Crystal record: TaAlF6 (Fm-3m)

TaAlF6 was modelled from TaGaF6 (Fm-3m; itself a constructed crystal) by replacing Ga by Al.

How was it computed?
The geometry is from HSE06 (our DFT code, 420 eV cutoff) under symmetry constraints. Values from r2SCAN (our DFT code), r2SCAN+SOC (our DFT code) and the machine-learned potential SevenNet-l3i5 follow a separate relaxation.

Computing times, on virtual CPUs of a shared AMD EPYC server
Method | k-points | One run
HSE06 (our DFT code) | 5×5×5 | 29 s on 2 CPUs
HSE06 (VASP) | 3×3×3 | not given
r2SCAN (our DFT code) | 5×5×5 | 12 s on 1 CPU
MS-PBEl (VASP) | 5×5×5 | not given
r2SCAN+SOC (our DFT code) | 5×5×5 | 35 s on 1 CPU
r2SCANh (our DFT code) | 3×3×3 | 34 s on 1 CPU
HSE06+BSE (VASP) | 4×4×4 | not given
SevenNet-l3i5 | n/a | under 1 s on 1 CPU
One run is the wall time to compute the 8-atom cell from scratch, at fixed geometry with those k-points, plus any analysis of its bands, orbitals and charges, which differs between methods. Semilocal runs correct the energies, forces and stresses of HSE06 (VASP) and r2SCANh (our DFT code) for a coarse k-mesh, and a single run's time leaves them out. The time of a method with +BSE in its name includes its semilocal bands and screening, but not the run whose gap it borrows.

A machine-learned potential finds that this structure, once disturbed, distorts and gains at least 41 meV per atom.

Where are the atoms?
The crystal is cubic (Fm-3m). Its primitive cell in fractional coordinates:
a, b, c = 6.478, 6.478, 6.478 Å; α, β, γ = 60°, 60°, 60°
F 0.708 0.292 0.292
F 0.292 0.708 0.708
F 0.292 0.708 0.292
F 0.708 0.292 0.708
F 0.292 0.292 0.708
F 0.708 0.708 0.292
Al 0 0 0
Ta 0.5 0.5 0.5

Ta has 6 F at 1.91 Å; Al has 6 F at 2.68 Å.

What does the calculation predict?
Property | HSE06 | r2SCAN | r2SCAN+SOC | SevenNet-l3i5
Band gap (eV) | 4.34 | 3.37 | 3.26 | n/a
Formation energy (eV/atom) | −2.888 | −2.917 | −2.914 | −2.776
Volume per atom (Å³) | 24.03 | 23.91 | 23.90 | 24.85
Harmonic-mean electron mass (m_e) | n/a | 3.156 | n/a | n/a
Harmonic-mean hole mass (m_e) | n/a | 1.15 | 1.15 | n/a
Highest TO phonon at Γ (cm⁻¹) | n/a | n/a | n/a | 684

In HSE06 the gap is direct. Local-orbital PBEsol in the program CP2K disagrees on the harmonic-mean electron mass, giving 2.327 m_e. Excitons were added by the Bethe-Salpeter equation (HSE06+BSE, in VASP), on r2SCAN bands moved rigidly to the gap of HSE06. In tests, such excitons' binding energies lay 10 to 90% above those of published calculations. The ions are held still. In a polar crystal their screening weakens the real binding, at times severalfold if it is well under 1 eV. The equation's k-mesh and limited bands can put its refractive index 5% off, or 10% near the absorption edge. HSE06's gap is often 1 to 3 eV too narrow in a wide-gap crystal, and about 1 eV in a thin film, which puts the excitons too low by as much, and an index up to 15% too high. In HSE06+BSE, the lowest direct exciton's binding energy is 1.57 eV, the lowest bright exciton's energy is 2.77 eV and the mean refractive index at 589 nm is 1.75. The binding energy counts from the smallest direct gap, and that exciton is bright.

What is known of its stability?
At 0 K, PBEsol in the program VASP finds it unstable, with imaginary vibration at the zone centre (down to 38i cm⁻¹).